Relaxed surfaces of TiBeSi (P63/mmc)

Miller indices refer to the conventional cell with roughly a = 3.6 Å, c = 13.4 Å. A slab's termination, or an adsorbate's site, needn't be the most stable one. Unless it was free, the lattice is the bulk crystal's, which may come from another functional.

A (10-14) slab (16 Be, 16 Si and 16 Ti atoms), relaxed in r2SCAN:
48
Lattice="3.6626 0 0 0 18.1759 0 0 0 22.3098" pbc="T T F"
Si 0 7.34 7.245
Si 1.831 11.859 7.281
Be 1.831 3.019 7.426
Be 0 16.589 7.431
Ti 1.831 0.037 7.921
Si 0 1.979 7.87
Ti 0 4.635 7.874
Be 1.831 6.508 7.927
Ti 1.831 9.093 7.873
Be 0 11.025 7.946
Ti 0 13.6 7.893
Si 1.831 15.577 7.87
Be 0 0.604 9.617
Si 1.831 5.117 9.596
Si 0 9.68 9.638
Be 1.831 14.274 9.66
Ti 1.831 2.507 9.958
Ti 0 7.061 9.964
Ti 1.831 11.6 9.984
Ti 0 16.146 9.971
Be 1.831 8.901 10.4
Si 0 13.462 10.425
Be 0 4.422 10.458
Si 1.831 18.03 10.467
Si 0 2.822 11.843
Si 1.831 7.391 11.884
Be 0 11.951 11.91
Be 1.831 16.431 11.852
Ti 1.831 4.707 12.338
Ti 0 9.252 12.325
Ti 1.831 13.792 12.346
Ti 0 0.17 12.352
Be 0 6.578 12.649
Be 1.831 2.073 12.693
Si 1.831 11.172 12.672
Si 0 15.736 12.713
Si 1.831 0.697 14.44
Ti 0 2.639 14.389
Si 0 5.276 14.44
Ti 1.831 7.253 14.416
Be 1.831 9.828 14.364
Ti 0 11.76 14.436
Be 0 14.345 14.383
Ti 1.831 16.217 14.435
Be 1.831 4.263 14.879
Be 0 17.834 14.884
Si 0 8.994 15.028
Si 1.831 13.513 15.065

A (10-14) slab with Cl added as an adsorbate (32 Be, 1 Cl, 32 Si and 32 Ti atoms), relaxed in r2SCAN with the first 48 atoms held:
97
Lattice="7.3253 0 0 0 18.1759 0 0 0 22.3098" pbc="T T F"
Si 0 7.34 5.995
Si 3.663 7.34 5.995
Si 1.831 11.859 6.031
Si 5.494 11.859 6.031
Be 1.831 3.019 6.176
Be 5.494 3.019 6.176
Be 0 16.589 6.181
Be 3.663 16.589 6.181
Si 0 1.979 6.62
Si 3.663 1.979 6.62
Ti 0 4.635 6.624
Ti 3.663 4.635 6.624
Ti 1.831 9.093 6.623
Ti 5.494 9.093 6.623
Ti 0 13.6 6.643
Ti 3.663 13.6 6.643
Si 1.831 15.577 6.62
Si 5.494 15.577 6.62
Ti 1.831 0.037 6.671
Ti 5.494 0.037 6.671
Be 1.831 6.508 6.677
Be 5.494 6.508 6.677
Be 0 11.025 6.696
Be 3.663 11.025 6.696
Si 1.831 5.117 8.346
Si 5.494 5.117 8.346
Be 0 0.604 8.367
Be 3.663 0.604 8.367
Si 0 9.68 8.388
Si 3.663 9.68 8.388
Be 1.831 14.274 8.41
Be 5.494 14.274 8.41
Ti 1.831 2.507 8.708
Ti 5.494 2.507 8.708
Ti 0 7.061 8.714
Ti 3.663 7.061 8.714
Ti 1.831 11.6 8.734
Ti 5.494 11.6 8.734
Ti 0 16.146 8.721
Ti 3.663 16.146 8.721
Be 1.831 8.901 9.15
Be 5.494 8.901 9.15
Be 0 4.422 9.208
Be 3.663 4.422 9.208
Si 0 13.462 9.175
Si 3.663 13.462 9.175
Si 1.831 18.03 9.217
Si 5.494 18.03 9.217
Si 0 2.815 10.591
Si 3.663 2.83 10.586
Si 1.831 7.392 10.633
Si 5.494 7.392 10.633
Be 1.842 16.442 10.622
Be 5.484 16.442 10.622
Be 3.663 11.942 10.653
Be 0 11.963 10.671
Ti 3.663 0.194 11.056
Ti 1.83 4.711 11.086
Ti 5.495 4.711 11.086
Ti 0 9.255 11.074
Ti 3.663 9.251 11.073
Ti 1.875 13.795 11.092
Ti 5.45 13.795 11.092
Ti 0 0.117 11.177
Be 1.832 2.078 11.434
Be 5.493 2.078 11.434
Be 0 6.578 11.395
Be 3.663 6.586 11.4
Si 1.834 11.171 11.421
Si 5.491 11.171 11.421
Si 0 15.694 11.392
Si 3.663 15.762 11.503
Be 0 14.206 12.928
Ti 3.663 2.664 13.128
Be 1.835 9.823 13.11
Be 5.49 9.823 13.11
Si 1.885 0.718 13.157
Si 5.44 0.718 13.157
Ti 0 2.632 13.154
Si 0 5.273 13.18
Si 3.663 5.282 13.191
Ti 1.826 7.252 13.165
Ti 5.499 7.252 13.165
Ti 0 11.732 13.195
Ti 3.663 11.769 13.181
Be 3.663 14.359 13.152
Ti 1.717 16.213 13.215
Ti 5.608 16.213 13.215
Be 1.831 4.266 13.624
Be 5.494 4.266 13.624
Be 3.663 17.718 13.556
Si 0 8.997 13.778
Si 3.663 8.988 13.774
Si 1.815 13.511 13.803
Si 5.511 13.511 13.803
Be 0 18.144 13.817
Cl 0 16.636 15.09

A (10-14) slab with OH added as an adsorbate (32 Be, 1 H, 1 O, 32 Si and 32 Ti atoms), relaxed in r2SCAN with the first 48 atoms held:
98
Lattice="7.3253 0 0 0 18.1759 0 0 0 22.3098" pbc="T T F"
Si 0 7.34 5.995
Si 3.663 7.34 5.995
Si 1.831 11.859 6.031
Si 5.494 11.859 6.031
Be 1.831 3.019 6.176
Be 5.494 3.019 6.176
Be 0 16.589 6.181
Be 3.663 16.589 6.181
Si 0 1.979 6.62
Si 3.663 1.979 6.62
Ti 0 4.635 6.624
Ti 3.663 4.635 6.624
Ti 1.831 9.093 6.623
Ti 5.494 9.093 6.623
Ti 0 13.6 6.643
Ti 3.663 13.6 6.643
Si 1.831 15.577 6.62
Si 5.494 15.577 6.62
Ti 1.831 0.037 6.671
Ti 5.494 0.037 6.671
Be 1.831 6.508 6.677
Be 5.494 6.508 6.677
Be 0 11.025 6.696
Be 3.663 11.025 6.696
Si 1.831 5.117 8.346
Si 5.494 5.117 8.346
Be 0 0.604 8.367
Be 3.663 0.604 8.367
Si 0 9.68 8.388
Si 3.663 9.68 8.388
Be 1.831 14.274 8.41
Be 5.494 14.274 8.41
Ti 1.831 2.507 8.708
Ti 5.494 2.507 8.708
Ti 0 7.061 8.714
Ti 3.663 7.061 8.714
Ti 1.831 11.6 8.734
Ti 5.494 11.6 8.734
Ti 0 16.146 8.721
Ti 3.663 16.146 8.721
Be 1.831 8.901 9.15
Be 5.494 8.901 9.15
Be 0 4.422 9.208
Be 3.663 4.422 9.208
Si 0 13.462 9.175
Si 3.663 13.462 9.175
Si 1.831 18.03 9.217
Si 5.494 18.03 9.217
Si 0 2.813 10.596
Si 3.663 2.83 10.588
Si 1.831 7.391 10.634
Si 5.494 7.391 10.634
Be 1.848 16.434 10.611
Be 5.477 16.434 10.611
Be 3.663 11.941 10.653
Be 0 11.97 10.682
Ti 3.663 0.202 11.041
Ti 1.832 4.708 11.088
Ti 5.494 4.708 11.088
Ti 0 9.256 11.076
Ti 3.663 9.25 11.077
Ti 1.894 13.795 11.1
Ti 5.431 13.795 11.1
Ti 0 0.106 11.171
Si 0 15.667 11.336
Be 1.832 2.07 11.439
Be 5.493 2.07 11.439
Be 0 6.574 11.394
Be 3.663 6.584 11.401
Si 1.836 11.171 11.425
Si 5.489 11.171 11.425
Si 3.663 15.781 11.532
Be 0 14.171 12.873
Ti 3.663 2.66 13.129
Be 1.836 9.824 13.116
Be 5.49 9.824 13.116
Si 1.892 0.696 13.154
Si 5.434 0.696 13.154
Ti 0 2.616 13.168
Si 0 5.268 13.179
Si 3.663 5.279 13.192
Ti 1.826 7.249 13.166
Ti 5.5 7.249 13.166
Ti 0 11.719 13.199
Ti 3.663 11.782 13.185
Be 3.663 14.383 13.195
Ti 1.631 16.196 13.205
Ti 5.694 16.196 13.205
Be 3.663 17.608 13.479
Be 1.831 4.261 13.624
Be 5.494 4.261 13.624
Si 0 8.996 13.781
Si 3.663 8.988 13.778
Si 1.799 13.535 13.828
Si 5.527 13.535 13.828
Be 0 18.112 13.856
O 0 16.708 14.567
H 0 16.428 15.485

A (10-14) slab (32 Be, 32 Si and 32 Ti atoms), relaxed in r2SCAN with the first 48 atoms held:
96
Lattice="7.3253 0 0 0 18.1759 0 0 0 22.3098" pbc="T T F"
Si 0 7.34 5.995
Si 3.663 7.34 5.995
Si 1.831 11.859 6.031
Si 5.494 11.859 6.031
Be 1.831 3.019 6.176
Be 5.494 3.019 6.176
Be 0 16.589 6.181
Be 3.663 16.589 6.181
Si 0 1.979 6.62
Si 3.663 1.979 6.62
Ti 0 4.635 6.624
Ti 3.663 4.635 6.624
Ti 1.831 9.093 6.623
Ti 5.494 9.093 6.623
Ti 0 13.6 6.643
Ti 3.663 13.6 6.643
Si 1.831 15.577 6.62
Si 5.494 15.577 6.62
Ti 1.831 0.037 6.671
Ti 5.494 0.037 6.671
Be 1.831 6.508 6.677
Be 5.494 6.508 6.677
Be 0 11.025 6.696
Be 3.663 11.025 6.696
Si 1.831 5.117 8.346
Si 5.494 5.117 8.346
Be 0 0.604 8.367
Be 3.663 0.604 8.367
Si 0 9.68 8.388
Si 3.663 9.68 8.388
Be 1.831 14.274 8.41
Be 5.494 14.274 8.41
Ti 1.831 2.507 8.708
Ti 5.494 2.507 8.708
Ti 0 7.061 8.714
Ti 3.663 7.061 8.714
Ti 1.831 11.6 8.734
Ti 5.494 11.6 8.734
Ti 0 16.146 8.721
Ti 3.663 16.146 8.721
Be 1.831 8.901 9.15
Be 5.494 8.901 9.15
Be 0 4.422 9.208
Be 3.663 4.422 9.208
Si 0 13.462 9.175
Si 3.663 13.462 9.175
Si 1.831 18.03 9.217
Si 5.494 18.03 9.217
Si 0 2.82 10.59
Si 3.663 2.82 10.59
Si 1.831 7.39 10.633
Si 5.494 7.39 10.633
Be 1.831 16.428 10.6
Be 5.494 16.428 10.6
Be 0 11.951 10.659
Be 3.663 11.951 10.659
Ti 0 0.168 11.1
Ti 3.663 0.167 11.103
Ti 1.832 4.705 11.087
Ti 5.494 4.705 11.087
Ti 0 9.252 11.074
Ti 3.663 9.252 11.075
Ti 1.83 13.79 11.095
Ti 5.495 13.79 11.095
Be 1.831 2.073 11.442
Be 5.494 2.073 11.442
Be 0 6.577 11.398
Be 3.663 6.578 11.398
Si 1.831 11.172 11.422
Si 5.494 11.172 11.422
Si 0 15.736 11.465
Si 3.663 15.733 11.461
Ti 0 2.635 13.136
Ti 3.663 2.635 13.136
Be 1.831 9.825 13.113
Be 5.494 9.825 13.113
Be 0 14.345 13.136
Be 3.663 14.343 13.133
Si 1.831 0.694 13.188
Si 5.494 0.694 13.188
Si 0 5.272 13.188
Si 3.663 5.272 13.187
Ti 1.832 7.249 13.165
Ti 5.494 7.249 13.165
Ti 0 11.758 13.186
Ti 3.663 11.758 13.185
Ti 1.835 16.216 13.183
Ti 5.49 16.216 13.183
Be 1.831 4.259 13.624
Be 5.494 4.259 13.624
Be 0 17.828 13.631
Be 3.663 17.835 13.635
Si 0 8.992 13.776
Si 3.663 8.991 13.776
Si 1.831 13.511 13.815
Si 5.494 13.511 13.815
